Relaxed point defects in CaMg9Si10As20 (P21)

Each is one defect in a periodic cell, named by the atoms that it adds and removes. Nearby atoms may have rearranged, and its site needn't be the most stable one. Unless it was free, the lattice is the bulk crystal's, which may come from another functional.

Ca in place of one As atom (As79Ca5Mg36Si40, charge +1), loosely relaxed in r2SCAN:
160
Lattice="0 13.1951 0 2.6472 0 15.8804 18.1685 0 0.0055" pbc="T T T"
As 7.733 2.595 0.119
Mg 7.972 13.178 0.129
Mg 7.95 6.546 0.177
As 7.667 9.167 0.161
As 2.871 5.805 0.336
As 2.891 12.498 0.364
Mg 3.133 9.911 0.531
Mg 3.207 3.206 0.571
As 0.734 2.391 0.668
As 0.72 8.977 0.693
Si 0.715 0.025 0.797
Si 0.715 6.61 0.762
As 12.057 2.383 1.618
As 14.005 5.677 1.632
As 12.012 8.985 1.574
Si 14.177 9.91 1.605
Si 11.87 0.018 1.692
Si 11.855 6.614 1.673
As 14.017 12.278 1.66
Si 14.221 3.313 1.764
Si 7.084 3.257 2.299
Si 7.078 9.948 2.322
Ca 4.61 6.649 2.429
As 7.234 5.605 2.509
As 7.334 12.284 2.474
As 4.829 2.539 2.57
Ca 4.553 12.74 2.648
As 4.737 9.532 2.653
As 18.217 5.896 2.932
Mg 18.015 3.281 2.972
Mg 18.029 9.907 2.984
As 18.234 12.529 2.993
Mg 15.705 6.664 3.346
As 15.511 9.254 3.424
Mg 15.684 0.016 3.487
As 15.552 2.638 3.669
As 10.929 5.9 3.725
As 8.616 2.352 3.828
As 8.556 8.941 3.837
Mg 11.028 9.887 3.823
As 10.977 12.51 3.765
Mg 11.091 3.282 3.866
Si 8.7 6.574 4.035
Si 8.753 13.191 4.063
Si 3.836 3.246 4.555
As 1.627 2.409 4.771
Si 1.345 6.601 4.768
As 1.588 8.968 4.754
Si 3.732 9.931 4.781
Si 1.358 0.027 4.857
As 3.525 5.61 4.937
As 3.427 12.208 5.249
As 14.833 5.828 5.617
Si 14.762 9.927 5.565
As 14.847 12.277 5.745
Mg 12.462 0.062 5.813
Mg 12.381 6.611 5.801
As 12.639 2.678 5.934
Si 14.927 3.478 5.886
As 12.531 9.202 5.886
Mg 7.749 3.293 6.082
Mg 7.711 9.868 6.116
As 7.919 5.898 6.167
As 7.918 12.479 6.165
As 5.19 2.636 6.443
Mg 5.417 6.59 6.54
As 5.167 9.193 6.502
Mg 5.441 0.028 6.572
Mg 2.407 4.166 6.834
As 18.51 5.815 6.806
As 18.45 12.623 6.899
Mg 18.76 10.007 6.971
Ca 17.87 2.499 7.119
As 16.33 9.026 7.065
Si 16.291 6.674 7.212
Si 16.143 0.17 7.377
As 9.348 2.355 7.911
Si 11.499 3.279 7.897
As 9.379 8.976 7.923
Si 11.536 9.905 7.903
As 11.36 5.649 7.997
Si 9.229 6.613 8.006
As 11.389 12.272 7.984
Si 9.234 13.183 8.004
Si 4.434 9.921 8.639
Si 4.542 3.29 8.671
Mg 15.182 3.181 8.764
As 4.445 5.673 8.785
Mg 1.927 6.69 8.839
As 4.53 12.293 8.811
Mg 2.029 13.102 8.814
As 2.3 2.569 8.953
As 2.185 9.269 8.958
As 15.609 5.802 9.299
Mg 15.384 9.776 9.345
As 15.539 12.352 9.434
As 12.828 2.544 9.703
As 12.848 9.157 9.726
Mg 13.085 6.543 9.754
Mg 13.043 13.122 9.82
As 8.2 5.908 10.02
As 8.259 12.48 10.044
Mg 8.391 3.302 10.13
Mg 8.363 9.868 10.137
As 5.901 8.98 10.204
As 17.269 2.306 10.318
As 5.968 2.359 10.251
Si 5.971 6.617 10.333
Si 6.03 13.174 10.371
Si 19.346 3.326 10.925
As 17.236 8.87 10.925
Si 17.008 0.032 11.01
As 19.168 5.671 11.046
Si 19.351 9.868 11.034
Si 16.981 6.529 11.112
As 19.149 12.241 11.065
Si 12.126 3.303 11.844
Si 12.114 9.852 11.868
As 12.222 5.659 12.045
Mg 9.752 6.56 12.097
As 12.233 12.222 12.119
Mg 9.774 13.161 12.116
As 9.898 2.592 12.156
As 9.873 9.181 12.182
Mg 4.987 3.257 12.501
As 5.242 5.876 12.45
Mg 5.055 9.88 12.497
As 5.258 12.499 12.487
As 2.399 2.556 12.839
Mg 2.711 6.579 12.838
Mg 2.697 13.134 12.85
As 2.524 9.193 12.874
Ca 16.374 2.879 13.078
As 16.018 5.831 13.16
As 16.114 12.918 13.203
Ca 16.209 10.013 13.336
As 13.583 2.406 13.402
As 13.589 8.905 13.392
Si 13.791 6.552 13.549
Si 13.769 0.067 13.572
As 6.809 2.361 14.205
Si 8.967 3.298 14.211
As 6.785 8.937 14.245
Si 8.939 9.881 14.232
Si 6.611 0.001 14.284
As 8.758 5.661 14.349
Si 6.586 6.568 14.268
As 8.764 12.25 14.356
Si 19.997 3.327 15.06
As 20.011 5.692 15.123
Si 20.007 9.892 15.056
Mg 17.535 6.517 15.223
As 20.027 12.264 15.158
Mg 17.641 0.043 15.367
As 17.839 9.128 15.509
As 17.838 2.627 15.603
Mg 12.942 3.297 15.749
As 13.13 5.9 15.74
Mg 12.872 9.855 15.709
As 13.17 12.485 15.736

Ca in place of one As atom (As79Ca5Mg36Si40, charge +3), relaxed in r2SCAN:
160
Lattice="0 13.1951 0 2.6472 0 15.8804 18.1685 0 0.0055" pbc="T T T"
As 7.718 2.587 0.13
Mg 7.953 13.174 0.131
Mg 7.94 6.536 0.198
As 7.645 9.156 0.173
As 2.863 5.802 0.352
As 2.903 12.501 0.369
Mg 3.135 9.919 0.537
Mg 3.219 3.214 0.605
As 0.757 2.392 0.698
As 0.732 8.974 0.694
Si 0.731 0.029 0.773
Si 0.713 6.612 0.784
As 11.997 8.949 1.53
As 12.034 2.346 1.563
As 13.988 5.652 1.644
Si 14.162 9.855 1.583
As 13.994 12.221 1.608
Si 14.181 3.293 1.71
Si 11.834 6.582 1.656
Si 11.854 13.179 1.654
Si 7.085 3.249 2.316
Si 7.07 9.95 2.332
Ca 4.629 6.684 2.398
As 7.226 5.594 2.526
As 7.308 12.287 2.474
As 4.824 2.523 2.6
As 4.72 9.56 2.67
Ca 4.523 12.733 2.694
Mg 18.011 3.284 2.98
As 18.209 5.897 2.956
Mg 18.021 9.864 2.977
As 18.243 12.495 2.951
Mg 15.713 0.005 3.332
Mg 15.683 6.549 3.414
As 15.499 9.17 3.401
As 15.531 2.592 3.554
As 10.926 5.885 3.719
As 10.959 12.462 3.718
As 8.612 2.343 3.846
Mg 11.078 3.266 3.81
As 8.542 8.931 3.846
Mg 11.013 9.838 3.784
Si 8.696 6.564 4.042
Si 8.746 13.182 4.047
Si 3.812 3.271 4.562
Si 1.366 0.084 4.756
As 1.583 2.458 4.832
Si 1.346 6.608 4.778
As 1.564 8.978 4.775
Si 3.711 9.936 4.791
As 3.529 5.641 4.919
As 3.363 12.209 5.328
Si 14.738 9.834 5.515
As 14.808 12.224 5.581
As 14.893 5.618 5.716
Mg 12.399 0.037 5.758
Si 14.933 3.195 5.799
Mg 12.438 6.53 5.771
As 12.616 2.631 5.906
As 12.517 9.149 5.866
Mg 7.737 3.297 6.091
Mg 7.705 9.874 6.119
As 7.912 5.898 6.173
As 7.911 12.484 6.15
As 5.161 2.663 6.463
Mg 5.418 6.613 6.538
As 5.153 9.218 6.509
Mg 5.447 0.062 6.553
Mg 2.484 4.216 6.878
As 18.563 5.86 6.861
As 18.518 12.755 6.876
Mg 18.751 10.003 6.987
As 16.308 9.01 7.052
Si 16.33 6.638 7.223
Si 16.225 12.934 7.222
Ca 17.819 2.718 7.28
As 9.36 2.368 7.913
Si 11.506 3.3 7.872
As 9.371 8.972 7.925
Si 11.521 9.891 7.883
As 11.371 12.255 7.925
Si 9.225 -0.001 7.984
As 11.366 5.663 7.971
Si 9.223 6.611 8.003
Si 4.437 9.951 8.644
Si 4.549 3.314 8.703
As 4.46 5.696 8.792
As 4.565 12.32 8.799
Mg 1.975 6.744 8.886
Mg 2.106 13.175 8.865
As 2.287 2.631 9.003
As 2.179 9.328 8.973
Mg 15.366 9.832 9.32
As 15.61 6.004 9.378
As 15.514 12.521 9.377
As 12.748 2.532 9.733
Mg 13.021 6.624 9.749
As 12.848 9.219 9.719
Mg 12.944 13.125 9.785
Mg 15.072 3.553 9.872
As 8.209 5.918 10.028
As 8.275 12.493 10.032
Mg 8.399 3.314 10.133
Mg 8.357 9.883 10.134
As 5.898 8.999 10.203
As 5.979 2.375 10.266
Si 5.985 6.639 10.342
As 17.331 2.33 10.359
Si 6.051 13.192 10.375
Si 17.045 0.06 11.027
Si 19.387 3.406 11.004
As 17.227 8.996 10.956
As 19.173 5.753 11.085
Si 19.366 9.927 11.058
As 19.179 12.297 11.061
Si 17 6.654 11.181
Si 12.036 3.305 11.861
Si 12.082 9.858 11.869
As 12.208 5.66 12.023
Mg 9.735 6.567 12.118
As 12.222 12.226 12.092
Mg 9.757 13.157 12.124
As 9.84 2.586 12.202
As 9.849 9.186 12.182
Mg 5.017 3.287 12.518
As 5.25 5.899 12.457
Mg 5.07 9.893 12.502
As 5.272 12.509 12.484
As 2.435 2.593 12.879
Mg 2.736 6.604 12.882
As 2.535 9.215 12.876
Mg 2.732 13.17 12.862
Ca 16.454 2.878 13.193
As 16 5.841 13.16
As 16.096 12.9 13.17
As 13.623 2.423 13.306
As 13.559 8.897 13.379
Ca 16.165 9.996 13.424
Si 13.752 0.076 13.535
Si 13.757 6.549 13.554
As 6.786 2.364 14.237
Si 8.93 9.882 14.241
Si 6.617 0.006 14.289
Si 8.933 3.304 14.251
Si 6.579 6.577 14.287
As 6.779 8.942 14.255
As 8.746 5.665 14.373
As 8.763 12.247 14.358
Si 20.031 3.339 15.097
Si 20.024 9.894 15.059
As 20.038 12.263 15.145
As 20.006 5.696 15.151
Mg 17.531 6.499 15.246
Mg 17.647 0.005 15.337
As 17.869 9.097 15.51
As 17.894 2.576 15.625
Mg 12.926 3.26 15.686
As 13.109 5.864 15.731
Mg 12.836 9.848 15.694
As 13.153 12.479 15.691

Ca in place of one As atom (As79Ca5Mg36Si40, charge +5), loosely relaxed in r2SCAN:
160
Lattice="0 13.1951 0 2.6472 0 15.8804 18.1685 0 0.0055" pbc="T T T"
As 7.693 2.55 0.054
Mg 8.238 6.559 0.102
Mg 8.014 13.128 0.134
As 7.65 9.182 0.21
As 2.93 5.862 0.427
As 2.98 12.738 0.562
As 0.646 2.442 0.746
Mg 3.085 10.095 0.698
As 0.735 9.043 0.79
Si 0.726 0.059 0.87
Si 0.742 6.69 0.888
Ca 5.296 7.348 1.062
As 11.974 2.36 1.644
Si 14.125 3.293 1.639
As 14.052 5.658 1.635
As 12.04 8.967 1.574
Si 14.191 9.911 1.614
As 14.034 12.269 1.618
Si 11.91 6.61 1.663
Si 11.883 13.185 1.675
Ca 3.277 3.286 1.775
Si 7.725 3.461 2.134
Si 7.074 10.002 2.39
As 7.212 5.66 2.46
As 7.328 12.356 2.49
As 4.74 9.49 2.792
Ca 4.569 12.435 2.878
Mg 17.861 3.336 3.044
As 18.235 5.912 3.011
As 18.258 12.523 3.042
Mg 18.025 9.887 3.1
As 15.441 2.544 3.437
Mg 15.697 6.62 3.422
As 15.508 9.213 3.431
Mg 15.691 13.135 3.436
As 10.93 5.91 3.703
As 11.016 12.466 3.744
Mg 11.089 9.845 3.841
As 8.578 2.354 3.932
Mg 11.087 3.305 3.907
As 8.59 8.991 3.852
Si 8.712 6.626 4.035
Si 8.815 13.158 4.066
As 1.706 2.271 4.497
As 3.646 5.638 4.567
Si 1.444 6.578 4.802
As 1.615 8.937 4.832
Si 3.749 9.855 4.943
Si 1.39 13.115 4.919
Si 3.469 3.47 5.315
As 3.44 12.119 5.443
Si 14.806 3.322 5.567
Si 14.798 9.879 5.57
As 14.91 5.677 5.693
As 14.881 12.241 5.714
Mg 12.455 6.58 5.785
Mg 12.474 13.19 5.807
As 12.596 2.6 5.922
As 12.572 9.178 5.91
As 7.93 5.932 6.149
Mg 7.745 9.899 6.142
Mg 7.736 3.359 6.189
As 7.951 12.535 6.178
Mg 5.387 6.534 6.441
As 5.18 2.583 6.565
As 5.244 9.141 6.599
Mg 5.464 13.174 6.706
As 18.676 5.84 6.857
Mg 18.798 3.234 7.032
As 18.563 12.527 6.96
As 16.344 2.37 7.05
As 16.33 8.969 7.083
Mg 18.793 9.886 7.097
Si 16.426 6.598 7.219
Si 16.329 0.007 7.266
As 9.448 2.362 7.89
Si 11.586 3.317 7.925
As 9.413 8.984 7.922
Si 11.574 9.893 7.926
Si 9.3 0.001 8.016
As 11.403 5.677 7.981
Si 9.263 6.629 7.987
As 11.436 12.258 7.989
Si 4.47 3.32 8.73
Si 4.498 9.859 8.738
As 4.517 5.682 8.773
Mg 2.04 6.61 8.88
As 4.566 12.227 8.931
Mg 2.088 13.118 8.914
As 2.274 2.558 9.041
As 2.27 9.217 9.056
Mg 15.457 3.263 9.331
Mg 15.37 9.926 9.301
As 15.673 5.878 9.351
As 15.622 12.525 9.409
As 12.894 2.597 9.75
Mg 13.125 6.561 9.751
As 12.878 9.17 9.761
Mg 13.083 13.174 9.805
As 8.272 5.902 10.015
As 6.092 2.313 10.08
Mg 8.487 3.319 10.084
Mg 8.37 9.872 10.118
As 8.332 12.482 10.057
Si 6.036 6.58 10.315
As 5.948 8.943 10.334
Si 6.11 13.153 10.401
As 17.375 8.934 10.663
As 17.33 2.307 10.914
Si 19.431 3.298 11.069
As 19.217 5.653 11.098
Si 17.085 6.652 11.066
Si 19.439 9.925 11.087
As 19.218 12.274 11.145
Si 17.048 13.176 11.171
Si 12.105 3.283 11.871
Si 12.066 9.9 11.858
Mg 9.824 6.616 12.044
As 12.263 5.647 12.052
As 12.213 12.25 12.08
Mg 9.783 13.189 12.142
As 9.841 2.626 12.213
As 9.829 9.22 12.185
Mg 5.329 2.955 12.381
As 5.275 5.766 12.458
Mg 5.09 9.957 12.583
As 5.335 12.597 12.575
Mg 2.746 6.643 12.797
As 2.581 9.231 12.949
Mg 2.759 13.174 12.905
As 2.595 2.618 12.983
As 16.094 6.262 13.195
Ca 16.226 9.499 13.239
As 16.041 12.466 13.185
Ca 16.18 3.391 13.284
As 13.581 2.283 13.358
Si 13.775 6.657 13.532
As 13.442 8.975 13.465
Si 13.806 13.133 13.549
Si 8.902 3.424 14.219
Si 6.584 6.597 14.226
Si 8.943 9.926 14.24
As 8.813 5.786 14.345
Si 6.652 0.118 14.401
As 6.773 8.983 14.43
As 8.78 12.305 14.398
As 6.753 2.513 14.653
Mg 4.328 4.179 14.736
Si 19.853 3.269 15.13
As 20.146 5.677 15.145
Si 20.056 9.941 15.116
As 20.083 12.308 15.204
Mg 17.577 13.083 15.222
Mg 17.661 6.612 15.306
As 17.715 2.511 15.515
As 17.901 9.191 15.536
Mg 12.987 3.199 15.677
As 13.302 5.801 15.693
As 13.164 12.485 15.743
Mg 12.888 9.897 15.796

Ca in place of one As atom (As79Ca5Mg36Si40, charge -1), loosely relaxed in r2SCAN:
160
Lattice="0 13.1951 0 2.6472 0 15.8804 18.1685 0 0.0055" pbc="T T T"
As 7.777 2.66 0.182
Mg 7.923 6.726 0.192
As 7.657 9.356 0.217
Mg 8.121 13.073 0.252
As 2.974 6.041 0.436
As 3.012 12.554 0.53
As 0.761 8.986 0.697
Mg 3.206 9.895 0.726
As 0.733 2.427 0.753
Si 0.736 6.614 0.806
Si 0.76 0.061 0.873
Ca 5.424 1.214 0.872
Mg 3.096 3.516 0.855
As 12.038 2.421 1.581
Si 14.22 3.304 1.617
As 14.014 5.675 1.601
Si 11.867 6.63 1.645
As 12.025 8.998 1.551
Si 14.178 9.936 1.624
Si 11.863 0.056 1.686
As 14.008 12.303 1.676
Si 7.019 3.498 2.386
Si 6.895 10.02 2.382
As 7.16 5.859 2.489
As 6.876 12.432 2.579
As 4.694 9.258 2.785
Si 4.766 3.055 2.966
As 18.268 5.899 2.967
Ca 4.28 6.269 3.041
Mg 18.02 9.759 2.998
As 18.226 12.338 2.962
Mg 18.114 3.248 3.133
Ca 3.66 0.285 3.373
As 15.537 2.611 3.438
Mg 15.759 6.559 3.369
As 15.473 9.18 3.425
Mg 15.759 13.191 3.424
As 10.913 5.979 3.696
As 10.792 12.539 3.669
As 8.591 2.474 3.835
Mg 11.049 3.351 3.827
As 8.535 9.106 3.835
Mg 11.015 9.924 3.792
Si 8.561 0.11 4.009
Si 8.687 6.726 3.999
As 1.739 2.145 4.663
Si 1.668 6.609 4.69
As 1.518 8.975 4.806
Si 3.672 9.887 4.844
Si 1.091 13.165 4.954
As 4.249 4.13 5.089
Si 14.779 9.91 5.549
Si 14.817 3.33 5.566
Mg 12.364 0.015 5.711
As 14.904 5.693 5.672
Mg 12.462 6.619 5.748
As 3.154 12 5.706
As 14.807 12.288 5.68
As 12.576 2.631 5.869
As 12.53 9.233 5.862
Mg 7.809 3.374 6.146
As 7.993 5.973 6.138
Mg 7.628 9.885 6.138
As 7.872 12.531 6.155
Mg 5.403 6.302 6.419
As 5.132 9.02 6.506
Mg 5.35 0.034 6.574
As 5.384 2.628 6.689
As 18.726 5.853 6.725
Mg 18.921 3.204 6.81
Mg 18.777 9.891 7.045
As 18.38 12.466 7.016
As 16.351 2.415 7.075
As 16.301 8.969 7.061
Si 16.486 6.585 7.163
Si 16.213 0.056 7.299
As 9.446 2.409 7.929
Si 11.594 3.343 7.9
As 9.386 9.032 7.917
Si 11.538 9.946 7.888
As 11.381 12.314 7.949
Si 9.224 0.045 7.98
As 11.44 5.714 7.965
Si 9.287 6.663 7.971
Si 4.466 9.874 8.631
Si 4.498 3.307 8.759
As 4.495 5.685 8.81
Mg 2 6.582 8.811
Mg 2.05 13.162 8.795
As 4.549 12.271 8.86
As 2.242 2.601 8.981
As 2.243 9.211 9.023
Mg 15.493 3.302 9.345
As 15.685 5.913 9.32
Mg 15.375 9.95 9.274
As 15.534 12.55 9.449
As 12.929 2.645 9.722
Mg 13.156 6.608 9.722
As 12.863 9.227 9.72
Mg 13.02 0.028 9.786
As 8.271 5.938 9.988
As 8.281 12.539 10.041
Mg 8.341 3.33 10.091
Mg 8.347 9.931 10.121
As 5.926 9.005 10.243
Si 6.031 6.643 10.315
Si 6.045 0.02 10.398
As 5.933 2.39 10.375
As 17.339 8.961 10.684
As 17.255 2.369 11.031
Si 19.399 3.299 11.023
Si 19.418 9.953 11.04
As 19.206 5.674 11.083
Si 17.076 6.664 11.063
As 19.192 12.313 11.073
Si 17.015 0.025 11.173
Si 12.119 3.331 11.832
Si 12.048 9.94 11.828
As 12.266 5.703 12.008
Mg 9.773 0.071 12.092
Mg 9.788 6.631 12.053
As 12.198 12.294 12.076
As 9.865 2.684 12.152
As 9.819 9.271 12.19
As 5.325 5.962 12.482
Mg 5.064 9.873 12.534
As 5.274 12.503 12.517
Mg 5.059 3.358 12.616
Mg 2.764 6.599 12.836
Mg 2.728 0.016 12.853
As 2.547 2.621 12.899
As 2.519 9.216 12.908
As 16.066 6.294 13.214
As 16.042 12.506 13.214
Ca 16.229 9.527 13.257
As 13.568 2.359 13.369
As 13.45 9.023 13.418
Si 13.804 0.011 13.53
Ca 16.197 3.416 13.456
Si 13.736 6.691 13.55
Si 9.007 3.392 14.233
Si 6.577 0.049 14.315
As 8.828 5.762 14.32
Si 6.651 6.682 14.316
As 6.794 9.06 14.328
Si 8.941 9.996 14.265
As 6.799 2.476 14.436
As 8.79 12.392 14.354
Si 20.043 3.314 15.082
As 20.084 5.685 15.115
Si 20.074 9.953 15.095
As 20.121 12.318 15.172
Mg 17.688 6.653 15.324
Mg 17.615 13.114 15.278
As 17.892 2.517 15.54
As 17.893 9.244 15.538
Mg 12.942 3.321 15.703
As 13.108 5.943 15.718
As 13.231 12.497 15.723
Mg 12.869 9.912 15.764

Ca in place of one As atom (As79Ca5Mg36Si40, charge +2, atomic moments summing to 0.4 μB), loosely relaxed in r2SCAN:
160
Lattice="0 13.1951 0 2.6472 0 15.8804 18.1685 0 0.0055" pbc="T T T"
As 7.725 2.591 0.123
Mg 7.969 13.176 0.127
Mg 7.95 6.54 0.186
As 7.657 9.161 0.164
As 2.867 5.8 0.338
As 2.897 12.502 0.362
Mg 3.135 9.916 0.527
Mg 3.208 3.204 0.576
As 0.734 2.39 0.67
As 0.729 8.973 0.686
Si 0.721 0.025 0.775
Si 0.715 6.608 0.767
As 12.053 2.365 1.612
As 12.01 8.968 1.559
Si 14.174 9.887 1.593
As 14.012 12.255 1.625
Si 11.866 0.001 1.681
As 13.999 5.662 1.65
Si 11.849 6.6 1.674
Si 14.209 3.301 1.767
Si 7.083 3.25 2.305
Si 7.076 9.949 2.323
Ca 4.626 6.664 2.401
As 7.233 5.596 2.517
As 7.327 12.284 2.473
As 4.826 2.53 2.579
As 4.731 9.543 2.656
Ca 4.543 12.733 2.665
As 18.215 5.894 2.939
Mg 18.013 3.282 2.973
Mg 18.029 9.882 2.974
As 18.241 12.51 2.964
Mg 15.7 0.012 3.406
Mg 15.698 6.609 3.382
As 15.511 9.209 3.407
As 15.553 2.614 3.667
As 10.927 5.895 3.73
As 8.613 2.345 3.834
As 8.549 8.935 3.841
Mg 11.022 9.861 3.809
As 10.974 12.485 3.751
Mg 11.082 3.278 3.852
Si 8.697 6.569 4.04
Si 8.753 13.184 4.056
Si 3.833 3.257 4.555
Si 1.376 0.051 4.788
As 1.617 2.43 4.787
Si 1.349 6.595 4.769
As 1.583 8.963 4.753
Si 3.726 9.925 4.781
As 3.534 5.624 4.917
As 3.404 12.201 5.285
Si 14.752 9.873 5.532
As 14.857 5.749 5.675
As 14.83 12.239 5.651
Mg 12.437 0.053 5.796
Mg 12.397 6.575 5.799
As 12.619 2.661 5.939
Si 14.915 3.374 5.909
As 12.525 9.175 5.881
Mg 7.746 3.296 6.083
Mg 7.711 9.867 6.117
As 7.917 5.898 6.172
As 7.917 12.476 6.158
As 5.182 2.646 6.448
Mg 5.42 6.597 6.536
As 5.162 9.2 6.504
Mg 5.45 0.042 6.56
As 18.53 5.819 6.823
Mg 2.464 4.205 6.858
As 18.526 12.64 6.875
Mg 18.77 9.976 6.97
As 16.324 9.031 7.057
Ca 17.905 2.528 7.167
Si 16.315 6.674 7.224
Si 16.226 13.101 7.271
As 9.342 2.355 7.916
Si 11.488 3.283 7.905
As 9.378 8.974 7.924
Si 11.533 9.898 7.898
As 11.358 5.651 7.997
Si 9.225 6.613 8.009
As 11.382 12.264 7.96
Si 9.228 13.183 7.998
Si 4.437 9.931 8.64
Si 4.55 3.296 8.681
As 4.448 5.679 8.785
As 4.553 12.302 8.801
Mg 2.078 13.129 8.845
Mg 15.152 3.348 8.947
Mg 1.942 6.71 8.852
As 2.3 2.592 8.966
As 2.185 9.288 8.964
As 15.609 5.9 9.333
Mg 15.372 9.808 9.33
As 15.525 12.435 9.394
As 12.812 2.552 9.718
As 12.85 9.181 9.726
Mg 13.057 6.573 9.763
Mg 12.993 13.138 9.802
As 8.199 5.912 10.025
As 8.267 12.482 10.042
Mg 8.392 3.307 10.137
Mg 8.362 9.871 10.138
As 5.899 8.986 10.202
As 17.274 2.323 10.306
As 5.97 2.363 10.261
Si 5.973 6.624 10.335
Si 6.041 13.178 10.373
Si 19.348 3.358 10.938
As 17.226 8.923 10.93
Si 17.027 0.054 10.998
Si 19.352 9.887 11.039
As 19.17 5.702 11.054
Si 16.992 6.58 11.146
As 19.157 12.259 11.054
Si 12.109 3.312 11.858
Si 12.103 9.858 11.87
As 12.217 5.665 12.048
Mg 9.745 6.562 12.109
As 12.232 12.228 12.103
Mg 9.77 13.166 12.121
As 9.887 2.596 12.168
As 9.866 9.182 12.18
Mg 4.985 3.266 12.508
As 5.24 5.883 12.45
Mg 5.058 9.883 12.498
As 5.26 12.501 12.484
As 2.391 2.567 12.843
Mg 2.706 13.146 12.847
Mg 2.718 6.589 12.852
As 2.524 9.201 12.87
Ca 16.384 2.895 13.088
As 16.017 5.849 13.171
As 16.108 12.909 13.168
As 13.591 2.414 13.393
As 13.578 8.908 13.391
Ca 16.194 10.001 13.375
Si 13.763 0.073 13.557
Si 13.781 6.557 13.556
As 6.802 2.362 14.207
Si 8.958 3.3 14.221
As 6.782 8.937 14.245
Si 8.936 9.88 14.233
Si 6.615 0.003 14.28
Si 6.583 6.569 14.271
As 8.752 5.662 14.361
As 8.764 12.248 14.355
Si 19.995 3.33 15.068
As 20.01 5.692 15.13
Si 20.013 9.892 15.054
As 20.027 12.263 15.146
Mg 17.536 6.506 15.245
Mg 17.639 0.036 15.338
As 17.854 9.11 15.51
As 17.84 2.617 15.611
Mg 12.933 3.287 15.745
As 13.127 5.889 15.742
Mg 12.858 9.85 15.709
As 13.17 12.479 15.719

Ca in place of one As atom (As79Ca5Mg36Si40, charge +4, atomic moments summing to 0.4 μB), relaxed in r2SCAN:
160
Lattice="0 13.1951 0 2.6472 0 15.8804 18.1685 0 0.0055" pbc="T T T"
As 7.723 2.55 0.045
Mg 8.222 6.57 0.098
As 7.636 9.193 0.221
Mg 8.003 13.125 0.153
As 2.906 5.894 0.385
As 2.96 12.667 0.524
Mg 3.071 10.063 0.689
As 0.659 2.443 0.765
As 0.715 9.035 0.789
Si 0.732 0.058 0.858
Si 0.72 6.684 0.888
Ca 5.284 7.331 1.1
As 11.969 2.361 1.649
Si 14.125 3.29 1.64
As 14.051 5.656 1.629
As 12.035 8.966 1.574
Si 14.189 9.906 1.613
As 14.028 12.266 1.623
Si 11.909 6.608 1.662
Si 11.878 13.184 1.673
Ca 3.2 3.516 2.015
Si 7.745 3.456 2.132
Si 7.043 10.017 2.397
As 7.238 5.65 2.454
As 7.281 12.372 2.51
As 4.714 9.537 2.789
Ca 4.487 12.516 2.906
As 18.25 5.887 3.016
As 18.257 12.5 3.021
Mg 17.899 3.288 3.106
Mg 18.017 9.884 3.095
As 15.445 2.548 3.435
Mg 15.714 6.6 3.414
As 15.502 9.2 3.43
Mg 15.704 13.139 3.429
As 10.931 5.917 3.704
As 10.996 12.462 3.735
As 8.574 8.99 3.845
Mg 11.074 9.841 3.839
As 8.576 2.356 3.946
Mg 11.083 3.307 3.914
Si 8.708 6.623 4.048
Si 8.798 13.164 4.066
As 1.836 2.205 4.364
As 3.651 5.569 4.451
Si 1.502 6.603 4.78
As 1.593 8.96 4.834
Si 1.397 13.127 4.887
Si 3.738 9.856 4.952
As 3.42 12.103 5.494
Si 14.819 3.324 5.568
Si 3.257 3.584 5.647
Si 14.801 9.883 5.567
As 14.911 5.681 5.691
As 14.882 12.248 5.708
Mg 12.46 6.585 5.776
Mg 12.47 13.191 5.793
As 12.605 2.603 5.927
As 12.571 9.185 5.903
Mg 7.726 9.893 6.14
Mg 7.693 3.361 6.197
As 7.904 5.938 6.155
As 7.94 12.528 6.179
Mg 5.315 6.492 6.381
As 5.162 2.613 6.571
As 5.238 9.112 6.596
Mg 5.452 0.02 6.698
As 18.694 5.845 6.824
As 18.562 12.556 6.941
As 16.389 2.388 7.029
Mg 18.892 3.228 6.971
As 16.337 8.971 7.077
Mg 18.8 9.917 7.091
Si 16.446 6.596 7.208
Si 16.332 0.026 7.26
As 9.44 2.362 7.875
Si 11.579 3.316 7.924
As 9.413 8.985 7.915
Si 11.573 9.896 7.92
Si 9.296 0 8.01
As 11.403 5.678 7.968
Si 9.259 6.627 7.979
As 11.437 12.262 7.979
Si 4.508 3.286 8.737
Si 4.504 9.856 8.729
As 4.529 5.658 8.757
Mg 2.051 6.583 8.869
As 4.58 12.226 8.923
Mg 2.097 13.119 8.895
As 2.274 9.203 9.045
As 2.296 2.549 9.056
Mg 15.478 3.263 9.307
As 15.677 5.883 9.342
Mg 15.378 9.929 9.294
As 15.62 12.529 9.401
As 12.901 2.604 9.745
Mg 13.127 6.559 9.741
As 12.88 9.172 9.755
Mg 13.086 13.18 9.795
As 8.276 5.906 10.012
As 6.11 2.31 10.133
Mg 8.492 3.319 10.078
Mg 8.365 9.859 10.116
As 8.341 12.468 10.051
Si 6.031 6.569 10.302
As 5.941 8.936 10.337
Si 6.121 13.151 10.399
As 17.374 8.932 10.664
As 17.342 2.304 10.904
Si 19.45 3.29 11.069
As 19.227 5.649 11.104
Si 17.093 6.646 11.062
Si 19.446 9.914 11.075
As 19.223 12.266 11.127
Si 17.054 13.175 11.161
Si 12.108 3.285 11.87
Si 12.067 9.903 11.852
As 12.264 5.65 12.047
Mg 9.818 6.608 12.055
As 12.221 12.254 12.071
Mg 9.787 13.192 12.13
As 9.841 2.63 12.212
As 9.833 9.215 12.187
Mg 5.342 2.923 12.429
As 5.291 5.751 12.447
Mg 5.089 9.956 12.587
As 5.347 12.594 12.569
Mg 2.764 6.628 12.805
As 2.578 9.221 12.946
Mg 2.766 13.173 12.889
As 2.598 2.616 12.997
As 16.091 6.254 13.19
Ca 16.229 9.498 13.236
As 16.048 12.467 13.183
As 13.6 2.289 13.346
Ca 16.208 3.38 13.277
Si 13.776 6.656 13.532
As 13.446 8.978 13.46
Si 13.811 13.137 13.545
Si 8.901 3.416 14.231
Si 6.584 6.612 14.209
Si 8.943 9.935 14.24
Si 6.65 0.115 14.407
As 8.804 5.781 14.362
As 6.779 8.987 14.425
As 8.788 12.314 14.385
As 6.762 2.508 14.727
Mg 4.352 4.141 14.779
Si 19.865 3.256 15.149
As 20.138 5.663 15.144
Si 20.05 9.944 15.11
As 20.079 12.312 15.188
Mg 17.578 13.081 15.229
Mg 17.665 6.607 15.299
As 17.718 2.506 15.523
As 17.894 9.189 15.533
Mg 13.003 3.204 15.667
As 13.29 5.809 15.694
As 13.159 12.484 15.74
Mg 12.877 9.891 15.795
